Relaxed point defects in Mo2Mg4O9 (P-3c1)

Each is one defect in a periodic cell, named by the atoms that it adds and removes. Nearby atoms may have rearranged, and its site needn't be the most stable one. Unless it was free, the lattice is the bulk crystal's, which may come from another functional.

Mg in place of one O atom (Mg33Mo16O71, charge +1, atomic moments summing to 0.9 μB), loosely relaxed in r2SCAN+rVV10:
120
Lattice="10.3138 0 0 5.1569 8.932 0 0 0 13.5069" pbc="T T T"
Mg 5.165 3.009 0.301
Mg 10.318 3.012 0.27
Mg 12.845 7.436 0.297
O 5.99 7.431 1.134
O 3.342 0.036 1.19
O 8.577 0.077 1.203
O 6.077 1.419 1.202
O 3.285 2.977 1.159
O 8.48 2.955 1.211
O 11.202 4.635 1.176
O 6.063 4.653 1.195
O 3.537 5.864 1.174
O 8.6 5.985 1.153
O 10.969 7.423 1.184
O 0.973 1.38 1.277
Mo 5.186 0.022 2.127
Mo 10.28 0.088 2.103
Mo 7.71 4.409 2.109
Mo 12.879 4.504 2.08
Mg 7.681 7.434 2.24
Mg 7.702 1.473 2.5
Mg 2.612 1.568 2.47
Mg 5.147 5.976 2.521
Mg 10.292 5.995 2.504
O 12.071 3.096 3.349
O 6.771 0.012 3.401
O 4.264 1.34 3.424
O 9.426 1.402 3.398
O 6.874 3.043 3.38
O 4.177 4.476 3.369
O 9.305 4.569 3.395
O 12.072 5.885 3.37
O 6.989 5.977 3.415
O 4.394 7.6 3.355
O 9.287 7.571 3.404
Mg 5.108 2.958 4.237
Mg 10.293 3.013 4.189
Mg 12.926 7.457 4.222
Mo 0.057 0.03 4.705
Mo 7.704 4.416 4.689
Mo 12.88 4.479 4.667
Mg 7.75 7.357 4.687
Mo 10.324 8.919 4.693
O 0.881 1.489 5.437
O 8.705 3.067 5.529
O 11.227 7.509 5.542
O 13.8 8.736 5.541
O 5.844 1.52 5.566
O 3.53 3.117 5.576
O 11.218 4.299 5.577
O 6.039 4.362 5.563
O 13.594 5.974 5.573
O 8.429 5.885 5.737
O 6.087 7.58 5.722
O 8.66 8.774 5.707
Mg 7.746 1.455 6.419
Mg 2.652 1.503 6.492
Mg 10.307 5.92 6.482
Mg 5.131 5.961 6.495
Mg 12.877 7.433 7.031
Mg 5.181 2.997 7.052
Mg 10.335 2.999 7.06
Mg 7.745 7.462 7.255
O 1.656 0.186 7.946
O 6.831 0.154 7.876
O 4.235 1.408 7.939
O 9.376 1.374 7.851
O 1.887 2.96 7.918
O 7.06 2.959 7.873
O 4.249 4.614 7.936
O 9.422 4.577 7.947
O 11.941 5.826 7.922
O 6.767 5.838 7.978
O 4.407 7.425 7.957
O 9.636 7.415 7.96
Mo 5.175 0.021 8.823
Mo 7.751 4.465 8.832
Mo 15.449 8.928 8.828
Mo 2.591 4.469 8.855
Mg 7.744 1.51 9.202
Mg 2.553 1.516 9.271
Mg 5.156 5.933 9.293
Mg 10.357 5.959 9.272
O 3.56 0.039 10.093
O 8.698 0.068 10.134
O 5.995 1.392 10.127
O 11.063 1.42 10.108
O 3.377 3.072 10.148
O 8.524 3.07 10.137
O 6.125 4.405 10.111
O 11.294 4.459 10.141
O 8.584 5.843 10.108
O 13.697 5.878 10.142
O 5.971 7.543 10.095
O 11.169 7.57 10.107
Mg 7.759 7.452 10.829
Mg 5.159 2.962 11.017
Mg 10.303 2.988 11.019
Mg 12.909 7.471 11.005
Mo 0.006 0.01 11.397
Mo 5.178 0.005 11.394
Mo 7.724 4.466 11.404
Mo 12.898 4.482 11.433
O 6.978 6.002 12.221
O 9.37 7.532 12.234
O 6.864 8.859 12.242
O 4.469 1.505 12.334
O 4.246 4.333 12.343
O 12.174 5.989 12.343
O 14.537 7.583 12.31
O 11.977 8.786 12.347
O 9.637 1.517 12.382
O 6.789 3.105 12.362
O 11.938 3.108 12.36
O 9.38 4.325 12.35
Mg 2.621 1.507 13.198
Mg 7.743 1.477 13.194
Mg 5.158 5.977 13.235
Mg 10.284 5.962 13.225
Mg 7.733 7.462 13.397

Mg in place of one O atom (Mg33Mo16O71, charge +5, atomic moments summing to 0.9 μB), loosely relaxed in r2SCAN+rVV10:
120
Lattice="10.3138 0 0 5.1569 8.932 0 0 0 13.5069" pbc="T T T"
Mg 5.165 2.991 0.296
Mg 10.288 3.011 0.271
Mg 12.87 7.512 0.327
O 0.987 1.374 1.111
O 3.291 2.991 1.134
O 8.608 5.947 1.146
O 3.36 0.028 1.199
O 8.551 0.208 1.172
O 6.042 1.414 1.234
O 8.477 2.983 1.225
O 11.212 4.631 1.166
O 6.056 4.671 1.241
O 3.545 5.9 1.198
O 10.957 7.436 1.224
O 6.074 7.454 1.216
Mo 10.279 0.078 1.968
Mo 5.196 0.031 2.117
Mo 7.678 4.405 2.108
Mo 12.889 4.519 2.075
Mg 7.776 7.381 2.24
Mg 2.593 1.596 2.415
Mg 7.746 1.472 2.536
Mg 10.293 5.953 2.53
Mg 5.142 6.012 2.598
O 4.235 1.291 3.413
O 9.532 1.319 3.396
O 6.895 3.023 3.378
O 12.089 3.096 3.351
O 4.179 4.466 3.369
O 9.263 4.522 3.388
O 12.061 5.867 3.374
O 7.014 6.004 3.434
O 9.331 7.563 3.413
O 14.688 7.664 3.36
O 11.917 8.93 3.379
Mg 5.085 2.935 4.205
Mg 10.306 3.003 4.173
Mg 12.913 7.438 4.193
Mo 7.681 4.408 4.711
Mo 12.887 4.477 4.672
Mg 7.847 7.303 4.711
Mo 10.333 8.904 4.714
Mo 10.291 0.026 4.818
O 5.824 1.507 5.548
O 11.109 1.494 5.53
O 8.692 3.052 5.526
O 6.026 4.355 5.543
O 11.227 7.504 5.543
O 13.736 8.802 5.521
O 3.523 3.103 5.587
O 11.224 4.295 5.582
O 13.605 5.988 5.567
O 6.094 7.609 5.581
O 8.685 8.736 5.732
O 8.429 5.83 5.773
Mg 2.663 1.451 6.476
Mg 7.706 1.495 6.471
Mg 10.296 5.906 6.485
Mg 5.156 5.979 6.486
Mg 5.189 2.934 7.028
Mg 10.248 2.985 7.013
Mg 12.908 7.497 7.028
Mg 7.815 7.446 7.333
O 1.676 0.17 7.941
O 6.828 0.168 7.874
O 9.358 1.36 7.865
O 1.861 2.986 7.885
O 7.043 2.961 7.872
O 4.221 4.586 7.893
O 11.989 5.822 7.892
O 4.439 7.41 7.907
O 4.212 1.41 7.958
O 9.443 4.573 7.983
O 6.749 5.833 7.953
O 9.695 7.386 7.97
Mo 2.582 4.452 8.656
Mo 5.182 0.012 8.833
Mo 10.315 0.016 8.817
Mo 7.739 4.463 8.829
Mg 7.742 1.494 9.227
Mg 2.591 1.522 9.314
Mg 5.13 5.948 9.311
Mg 10.352 5.951 9.33
O 3.57 0.026 10.099
O 8.714 0.011 10.107
O 5.987 1.385 10.128
O 11.094 1.449 10.091
O 8.505 3.071 10.132
O 3.31 3.221 10.134
O 6.11 4.426 10.11
O 11.45 4.482 10.139
O 13.619 5.735 10.145
O 8.554 5.847 10.107
O 5.917 7.548 10.098
O 11.185 7.559 10.123
Mg 7.725 7.453 10.828
Mg 10.3 3.024 10.945
Mg 5.145 2.958 10.967
Mg 12.938 7.458 10.983
Mo 10.31 0.048 11.391
Mo 7.713 4.47 11.406
Mo 10.34 8.929 11.406
Mo 12.896 4.504 11.631
O 6.972 6 12.246
O 9.377 7.533 12.243
O 6.848 8.831 12.223
O 4.458 1.527 12.319
O 9.621 1.547 12.325
O 9.397 4.325 12.316
O 14.524 7.597 12.341
O 6.754 3.129 12.371
O 11.979 3.123 12.354
O 4.225 4.382 12.379
O 12.168 5.967 12.401
O 11.976 8.779 12.36
Mg 2.632 1.439 13.201
Mg 7.731 1.503 13.165
Mg 5.183 6.047 13.269
Mg 10.214 5.958 13.264
Mg 7.747 7.468 13.385

Mo in place of one Mg atom (Mg31Mo17O72, charge +2, atomic moments summing to 1.8 μB), loosely relaxed in r2SCAN+rVV10:
120
Lattice="10.3138 0 0 5.1569 8.932 0 0 0 13.5069" pbc="T T T"
Mg 5.113 2.936 0.243
Mg 12.846 7.401 0.234
Mg 7.762 7.496 0.204
Mg 10.335 3.011 0.272
O 8.615 0.124 1.086
O 0.953 1.379 1.12
O 8.422 2.963 1.109
O 6.042 4.607 1.093
O 11.239 4.654 1.146
O 8.676 5.841 1.094
O 5.905 7.396 1.109
O 3.458 0.167 1.188
O 6.094 1.392 1.155
O 3.264 2.962 1.229
O 3.525 5.865 1.199
O 11.008 7.433 1.18
Mo 7.704 4.515 1.861
Mo 15.412 8.903 1.854
Mo 5.132 0.003 2.083
Mo 2.591 4.478 2.075
Mg 2.536 1.489 2.543
Mg 7.676 1.521 2.463
Mg 10.326 5.969 2.504
Mg 5.181 6 2.551
O 9.477 1.379 3.287
O 9.325 4.424 3.275
O 7.027 5.724 3.317
O 9.436 7.537 3.349
O 14.748 7.685 3.339
O 6.765 0.03 3.357
O 1.396 0.078 3.375
O 4.365 1.427 3.37
O 11.925 3.083 3.399
O 7.073 3.201 3.355
O 4.218 4.516 3.388
O 12.095 5.84 3.372
Mg 5.249 3.017 4.236
Mg 7.631 7.448 4.204
Mg 12.928 7.459 4.19
Mo 10.139 2.926 4.429
Mo 2.607 4.448 4.652
Mo 10.294 8.92 4.656
Mo 10.272 0.192 4.801
Mo 7.93 4.362 4.795
O 3.52 3.099 5.537
O 13.59 5.996 5.546
O 11.284 7.578 5.545
O 5.844 1.5 5.58
O 6.15 4.265 5.627
O 11.164 4.361 5.583
O 8.509 5.911 5.556
O 6.127 7.641 5.613
O 8.635 8.788 5.554
O 13.821 8.837 5.59
O 11.153 1.63 5.759
O 8.662 2.894 5.852
Mg 5.208 5.957 6.396
Mg 2.674 1.492 6.534
Mg 10.354 5.986 6.512
Mg 7.619 1.402 6.598
Mg 5.191 3.009 7.05
Mg 12.914 7.382 7.073
Mg 7.717 7.476 7.056
Mg 10.336 2.954 7.266
O 6.839 0.086 7.946
O 4.231 1.379 7.935
O 4.24 4.617 7.896
O 9.396 4.617 7.936
O 6.806 5.836 7.9
O 11.935 5.826 7.929
O 4.466 7.417 7.896
O 9.605 7.419 7.905
O 1.688 0.145 7.968
O 9.345 1.327 7.983
O 1.918 2.95 7.958
O 7.004 2.924 7.998
Mo 7.719 4.451 8.839
Mo 10.315 8.921 8.847
Mo 2.597 4.474 8.852
Mo 5.183 8.913 8.852
Mg 5.162 5.956 9.212
Mg 2.589 1.492 9.299
Mg 7.755 1.467 9.323
Mg 10.302 5.942 9.268
O 5.97 1.382 10.143
O 11.12 1.401 10.145
O 3.404 3.076 10.139
O 8.567 3.076 10.137
O 6.121 4.497 10.133
O 11.287 4.456 10.133
O 3.409 5.847 10.132
O 8.531 5.846 10.131
O 5.936 7.513 10.141
O 11.105 7.522 10.133
O 8.701 8.908 10.123
O 13.874 8.897 10.148
Mg 5.167 2.984 10.987
Mg 10.319 2.977 11.021
Mg 7.723 7.425 10.979
Mg 12.896 7.427 10.988
Mo 10.313 0.005 11.423
Mo 2.579 4.453 11.41
Mo 7.736 4.458 11.411
Mo 10.306 8.927 11.41
O 4.429 1.504 12.328
O 9.585 1.511 12.337
O 6.767 3.093 12.316
O 11.941 3.092 12.347
O 9.404 4.326 12.346
O 7.038 5.976 12.337
O 12.197 5.977 12.323
O 9.353 7.554 12.338
O 6.828 8.785 12.323
O 11.963 8.765 12.33
O 4.234 4.296 12.358
O 14.507 7.565 12.353
Mg 7.69 1.482 13.133
Mg 5.14 5.948 13.133
Mg 2.572 1.48 13.193
Mg 10.341 5.954 13.152

Mo in place of one Mg atom (Mg31Mo17O72, charge +4), loosely relaxed in r2SCAN+rVV10:
120
Lattice="10.3138 0 0 5.1569 8.932 0 0 0 13.5069" pbc="T T T"
Mg 5.16 2.967 0.246
Mg 12.871 7.384 0.25
Mg 7.725 7.482 0.223
Mg 10.324 3.011 0.261
O 8.624 0.127 1.103
O 0.932 1.356 1.128
O 8.423 2.98 1.118
O 6.069 4.609 1.104
O 11.242 4.644 1.131
O 8.684 5.85 1.099
O 5.859 7.405 1.105
O 3.463 0.147 1.166
O 6.108 1.393 1.164
O 3.29 2.938 1.173
O 3.544 5.834 1.153
O 11.02 7.422 1.165
Mo 7.715 4.526 1.878
Mo 15.43 8.901 1.861
Mo 2.611 4.438 1.991
Mo 5.147 0.002 2.079
Mg 2.574 1.445 2.529
Mg 7.679 1.515 2.502
Mg 10.343 5.977 2.511
Mg 5.155 5.984 2.587
O 9.485 1.407 3.296
O 11.946 3.024 3.287
O 9.354 4.427 3.273
O 7.027 5.73 3.307
O 9.455 7.549 3.347
O 14.729 7.709 3.317
O 1.405 0.064 3.356
O 4.374 1.424 3.363
O 7.078 3.211 3.363
O 4.121 4.505 3.365
O 12.105 5.74 3.375
O 11.928 8.912 3.353
Mg 5.22 3.047 4.212
Mg 12.929 7.396 4.198
Mg 7.641 7.45 4.199
Mo 10.259 2.943 4.416
Mo 12.782 4.369 4.721
Mo 10.309 8.929 4.663
Mo 10.273 0.226 4.79
Mo 7.953 4.354 4.796
O 5.858 1.506 5.569
O 3.495 3.096 5.558
O 6.153 4.276 5.604
O 8.484 5.92 5.56
O 13.564 5.95 5.569
O 6.111 7.647 5.588
O 11.276 7.572 5.563
O 8.647 8.784 5.564
O 13.83 8.846 5.593
O 11.077 4.392 5.705
O 11.177 1.639 5.774
O 8.705 2.889 5.807
Mg 5.176 5.952 6.343
Mg 2.657 1.477 6.542
Mg 10.321 6.009 6.531
Mg 7.658 1.431 6.578
Mg 5.224 3.072 7.018
Mg 12.945 7.321 7.026
Mg 7.62 7.47 7.015
Mg 10.333 2.976 7.269
O 6.821 0.06 7.901
O 4.263 1.39 7.886
O 4.23 4.622 7.898
O 6.793 5.822 7.899
O 4.472 7.431 7.898
O 9.561 7.459 7.875
O 1.707 0.149 7.989
O 9.335 1.342 7.993
O 1.923 2.944 7.978
O 7.003 2.911 8.003
O 9.391 4.642 7.969
O 11.914 5.862 7.982
Mo 10.312 8.924 8.652
Mo 2.592 4.474 8.845
Mo 7.725 4.464 8.842
Mo 5.166 8.923 8.846
Mg 5.161 5.957 9.21
Mg 2.591 1.48 9.342
Mg 10.319 5.957 9.336
Mg 7.727 1.484 9.357
O 5.885 1.247 10.137
O 3.409 3.067 10.146
O 6.129 4.49 10.132
O 3.409 5.842 10.137
O 8.534 5.879 10.142
O 5.94 7.532 10.136
O 11.034 7.668 10.136
O 8.87 8.93 10.131
O 13.849 8.91 10.149
O 0.809 1.386 10.158
O 8.541 3.08 10.154
O 11.293 4.462 10.151
Mg 5.183 2.971 10.947
Mg 12.879 7.421 10.948
Mg 7.726 7.465 10.943
Mg 10.316 2.976 11.014
Mo 10.3 0 11.421
Mo 2.588 4.453 11.419
Mo 7.737 4.48 11.416
Mo 10.315 8.924 11.611
O 9.605 1.515 12.348
O 6.755 3.083 12.308
O 4.243 4.281 12.348
O 9.396 4.327 12.346
O 7.038 5.995 12.338
O 12.185 6.004 12.303
O 14.494 7.572 12.343
O 6.849 8.783 12.315
O 4.431 1.48 12.377
O 11.939 3.095 12.353
O 9.385 7.555 12.373
O 11.969 8.811 12.369
Mg 5.132 5.945 13.11
Mg 2.532 1.482 13.197
Mg 7.743 1.542 13.178
Mg 10.367 5.908 13.188

Mo in place of one Mg atom (Mg31Mo17O72, charge -2), loosely relaxed in r2SCAN+rVV10:
120
Lattice="10.3138 0 0 5.1569 8.932 0 0 0 13.5069" pbc="T T T"
Mg 5.174 3.009 0.318
Mg 10.315 2.979 0.28
Mg 7.7 7.446 0.318
Mg 12.907 7.413 0.32
O 3.496 0.128 1.131
O 8.594 0.136 1.142
O 6.091 1.377 1.138
O 3.321 2.914 1.146
O 6.086 4.633 1.134
O 3.543 5.814 1.138
O 8.708 5.888 1.144
O 5.843 7.421 1.139
O 11.032 7.433 1.136
O 0.947 1.376 1.163
O 8.448 2.958 1.164
O 11.226 4.606 1.161
Mo 5.156 0.001 2.098
Mo 10.289 0.051 2.065
Mo 12.858 4.422 2.069
Mo 7.789 4.463 2.063
Mg 2.627 1.387 2.455
Mg 7.619 1.497 2.454
Mg 5.156 5.956 2.502
Mg 10.374 6.05 2.456
O 9.33 1.525 3.288
O 1.74 2.858 3.28
O 6.856 3.101 3.345
O 9.544 4.55 3.289
O 12.14 5.912 3.348
O 6.782 8.86 3.348
O 4.379 1.418 3.355
O 4.081 4.505 3.359
O 6.948 5.744 3.361
O 4.436 7.616 3.355
O 9.466 7.554 3.353
O 11.93 8.894 3.356
Mg 5.115 3.059 4.267
Mg 7.681 7.367 4.267
Mg 12.983 7.439 4.266
Mo 10.312 2.973 4.365
Mo 10.343 0.205 4.615
Mo 7.894 4.337 4.616
Mo 12.704 4.393 4.615
Mo 10.313 8.93 4.643
O 5.847 1.497 5.578
O 3.48 3.106 5.58
O 6.09 4.287 5.593
O 8.459 5.928 5.576
O 13.561 5.977 5.59
O 6.13 7.598 5.593
O 11.263 7.581 5.578
O 8.668 8.783 5.581
O 13.841 8.828 5.582
O 11.173 1.632 5.708
O 8.714 2.904 5.704
O 11.05 4.393 5.703
Mg 5.159 5.955 6.225
Mg 7.694 1.401 6.489
Mg 2.671 1.496 6.489
Mg 10.259 6.027 6.489
Mg 5.192 3.037 6.989
Mg 7.663 7.447 6.988
Mg 12.928 7.383 6.988
Mg 10.315 2.976 7.168
O 6.828 0.111 7.925
O 4.225 1.395 7.928
O 9.573 7.427 7.928
O 1.672 0.151 7.96
O 9.365 1.358 7.969
O 7.029 2.943 7.959
O 1.877 2.966 7.969
O 4.236 4.593 7.956
O 9.385 4.608 7.965
O 6.796 5.84 7.954
O 11.926 5.84 7.957
O 4.437 7.432 7.957
Mo 10.312 8.931 8.831
Mo 2.593 4.482 8.854
Mo 7.715 4.47 8.851
Mo 5.163 8.912 8.855
Mg 5.157 5.955 9.224
Mg 2.569 1.497 9.272
Mg 7.746 1.493 9.271
Mg 10.313 5.943 9.271
O 3.541 0.003 10.123
O 5.966 1.397 10.123
O 6.099 4.465 10.144
O 13.71 5.885 10.145
O 5.977 7.514 10.144
O 11.124 7.533 10.121
O 8.7 0.021 10.156
O 11.112 1.4 10.153
O 3.371 3.06 10.156
O 8.548 3.078 10.152
O 11.284 4.459 10.153
O 8.559 5.854 10.155
Mg 5.154 2.971 11.009
Mg 10.314 2.978 11.031
Mg 7.744 7.442 11.008
Mg 12.891 7.452 11.009
Mo 5.158 -0.001 11.409
Mo 2.587 4.478 11.427
Mo 7.723 4.466 11.427
Mo 5.166 8.921 11.425
O 4.455 1.51 12.316
O 6.789 3.074 12.333
O 4.248 4.323 12.327
O 7.025 5.983 12.325
O 12.163 5.985 12.333
O 9.362 7.565 12.314
O 14.515 7.56 12.325
O 6.838 8.805 12.333
O 11.974 8.786 12.319
O 9.613 1.513 12.356
O 11.937 3.102 12.357
O 9.396 4.318 12.359
Mg 2.606 1.503 13.208
Mg 7.737 1.457 13.206
Mg 10.29 5.968 13.209
Mg 5.156 5.956 13.259

Mo in place of one Mg atom (Mg31Mo17O72, charge +3, atomic moments summing to 0.9 μB), loosely relaxed in r2SCAN+rVV10:
120
Lattice="10.3138 0 0 5.1569 8.932 0 0 0 13.5069" pbc="T T T"
Mg 5.109 2.914 0.229
Mg 10.337 3.044 0.236
Mg 12.847 7.397 0.232
Mg 7.787 7.501 0.19
O 8.639 0.137 1.095
O 0.89 1.362 1.142
O 8.427 3.007 1.132
O 6.059 4.597 1.092
O 11.24 4.662 1.141
O 8.665 5.841 1.105
O 5.895 7.429 1.121
O 3.445 0.182 1.188
O 6.111 1.392 1.154
O 3.259 2.954 1.237
O 3.547 5.864 1.192
O 11.006 7.434 1.179
Mo 7.687 4.517 1.861
Mo 15.436 8.899 1.852
Mo 5.133 0.002 2.081
Mo 2.592 4.476 2.064
Mg 7.67 1.519 2.477
Mg 10.328 5.969 2.508
Mg 2.555 1.491 2.566
Mg 5.165 6.004 2.57
O 9.479 1.362 3.283
O 9.31 4.43 3.278
O 7.034 5.73 3.299
O 9.434 7.541 3.342
O 14.73 7.716 3.31
O 6.764 0.023 3.351
O 1.398 0.071 3.364
O 4.378 1.428 3.369
O 11.915 3.078 3.385
O 7.067 3.209 3.354
O 4.217 4.53 3.392
O 12.103 5.828 3.366
Mg 5.244 3.021 4.235
Mg 7.642 7.451 4.21
Mg 12.916 7.454 4.192
Mo 10.146 2.927 4.419
Mo 2.602 4.445 4.664
Mo 10.297 8.92 4.662
Mo 10.27 0.195 4.811
Mo 7.928 4.36 4.808
O 3.513 3.094 5.527
O 13.59 5.996 5.544
O 11.282 7.577 5.544
O 5.846 1.498 5.578
O 6.152 4.262 5.625
O 11.158 4.36 5.581
O 8.504 5.909 5.553
O 6.123 7.641 5.602
O 8.635 8.787 5.552
O 13.822 8.837 5.586
O 11.156 1.627 5.752
O 8.664 2.894 5.847
Mg 5.205 5.953 6.408
Mg 2.674 1.487 6.541
Mg 10.354 5.987 6.517
Mg 7.619 1.405 6.603
Mg 5.194 3.006 7.062
Mg 12.912 7.38 7.081
Mg 7.716 7.478 7.068
Mg 10.341 2.955 7.271
O 6.841 0.086 7.944
O 4.232 1.377 7.931
O 4.244 4.616 7.893
O 9.394 4.616 7.938
O 6.806 5.834 7.901
O 11.935 5.826 7.932
O 4.469 7.418 7.897
O 9.605 7.414 7.903
O 1.683 0.145 7.967
O 9.347 1.327 7.983
O 1.924 2.947 7.953
O 7.008 2.927 7.997
Mo 2.599 4.474 8.844
Mo 7.721 4.452 8.842
Mo 10.315 8.917 8.835
Mo 5.181 8.912 8.853
Mg 5.165 5.954 9.217
Mg 2.59 1.492 9.301
Mg 7.753 1.467 9.325
Mg 10.303 5.938 9.274
O 5.968 1.375 10.142
O 3.4 3.078 10.139
O 8.559 3.076 10.145
O 11.29 4.446 10.132
O 6.124 4.496 10.139
O 3.417 5.838 10.138
O 8.529 5.849 10.135
O 5.934 7.518 10.149
O 11.108 7.522 10.131
O 8.707 8.908 10.123
O 0.807 1.396 10.151
O 13.874 8.902 10.153
Mg 5.168 2.979 10.983
Mg 10.317 2.975 11.015
Mg 7.722 7.43 10.979
Mg 12.898 7.422 10.983
Mo 10.31 0.009 11.425
Mo 2.576 4.45 11.411
Mo 7.736 4.463 11.414
Mo 10.312 8.92 11.408
O 4.441 1.499 12.326
O 6.769 3.098 12.329
O 9.404 4.335 12.348
O 7.027 5.982 12.348
O 12.202 5.974 12.319
O 9.353 7.551 12.336
O 6.824 8.788 12.342
O 11.967 8.753 12.331
O 9.584 1.518 12.351
O 11.938 3.079 12.355
O 4.231 4.274 12.363
O 14.505 7.57 12.361
Mg 7.678 1.47 13.111
Mg 5.116 5.933 13.089
Mg 10.351 5.964 13.142
Mg 2.595 1.479 13.161

Mo in place of one Mg atom (Mg31Mo17O72, charge +1, atomic moments summing to 0.9 μB), loosely relaxed in r2SCAN+rVV10:
120
Lattice="10.3138 0 0 5.1569 8.932 0 0 0 13.5069" pbc="T T T"
Mg 12.845 7.398 0.241
Mg 7.744 7.487 0.218
Mg 5.132 2.961 0.261
Mg 10.307 3.01 0.289
O 8.579 0.064 1.107
O 0.972 1.382 1.138
O 8.412 2.898 1.072
O 6.005 4.587 1.105
O 11.235 4.645 1.148
O 8.697 5.847 1.086
O 5.893 7.38 1.085
O 3.456 0.157 1.191
O 6.075 1.378 1.154
O 3.27 2.957 1.221
O 3.512 5.868 1.199
O 11.002 7.431 1.178
Mo 7.727 4.527 1.871
Mo 15.417 8.922 1.851
Mo 2.595 4.482 2.068
Mo 10.287 8.931 2.087
Mg 7.685 1.524 2.441
Mg 2.545 1.492 2.547
Mg 5.202 5.997 2.533
Mg 10.327 5.97 2.502
O 9.466 1.386 3.292
O 9.351 4.418 3.272
O 14.747 7.693 3.345
O 6.765 0.033 3.36
O 1.416 0.078 3.382
O 4.365 1.431 3.376
O 11.933 3.082 3.389
O 7.075 3.189 3.36
O 4.207 4.515 3.389
O 7.005 5.727 3.354
O 12.089 5.843 3.374
O 9.436 7.53 3.358
Mg 5.253 3.026 4.232
Mg 7.621 7.438 4.203
Mg 12.933 7.461 4.187
Mo 10.15 2.93 4.426
Mo 2.6 4.45 4.657
Mo 10.291 8.92 4.651
Mo 10.27 0.189 4.782
Mo 7.925 4.365 4.78
O 3.528 3.098 5.548
O 13.593 5.996 5.55
O 11.285 7.581 5.547
O 5.846 1.501 5.582
O 6.144 4.267 5.629
O 11.153 4.364 5.585
O 8.507 5.911 5.568
O 6.125 7.639 5.613
O 8.63 8.794 5.555
O 13.822 8.83 5.604
O 11.15 1.635 5.76
O 8.667 2.89 5.844
Mg 5.214 5.958 6.378
Mg 2.67 1.496 6.529
Mg 10.351 5.991 6.507
Mg 7.622 1.402 6.588
Mg 5.191 3.013 7.037
Mg 7.709 7.474 7.04
Mg 12.917 7.388 7.056
Mg 10.328 2.953 7.254
O 6.837 0.088 7.95
O 4.23 1.38 7.936
O 4.239 4.617 7.9
O 9.398 4.62 7.935
O 6.803 5.838 7.899
O 11.937 5.832 7.93
O 4.465 7.417 7.899
O 9.601 7.424 7.908
O 1.685 0.144 7.967
O 9.344 1.328 7.984
O 7.003 2.925 7.998
O 1.908 2.954 7.961
Mo 7.719 4.454 8.837
Mo 2.597 4.476 8.854
Mo 5.18 8.912 8.854
Mo 10.314 8.923 8.852
Mg 5.161 5.959 9.21
Mg 2.586 1.491 9.293
Mg 7.754 1.472 9.321
Mg 10.301 5.943 9.264
O 0.807 1.397 10.145
O 5.964 1.392 10.138
O 3.4 3.073 10.138
O 8.579 3.077 10.13
O 6.116 4.502 10.129
O 11.286 4.463 10.134
O 8.533 5.845 10.127
O 3.405 5.855 10.13
O 5.948 7.512 10.138
O 11.105 7.523 10.133
O 8.7 8.913 10.123
O 13.87 8.903 10.148
Mg 5.163 2.989 10.987
Mg 10.324 2.976 11.026
Mg 7.729 7.425 10.983
Mg 12.894 7.429 10.99
Mo 5.152 0.001 11.411
Mo 2.581 4.457 11.411
Mo 7.736 4.452 11.411
Mo 5.158 8.927 11.426
O 4.434 1.511 12.329
O 9.599 1.5 12.341
O 6.772 3.086 12.292
O 11.942 3.095 12.348
O 4.233 4.311 12.346
O 9.406 4.328 12.338
O 7.049 5.972 12.33
O 12.19 5.982 12.323
O 9.354 7.565 12.337
O 14.513 7.554 12.336
O 6.833 8.79 12.324
O 11.966 8.778 12.323
Mg 2.579 1.486 13.206
Mg 7.708 1.49 13.167
Mg 5.165 5.947 13.176
Mg 10.334 5.954 13.16
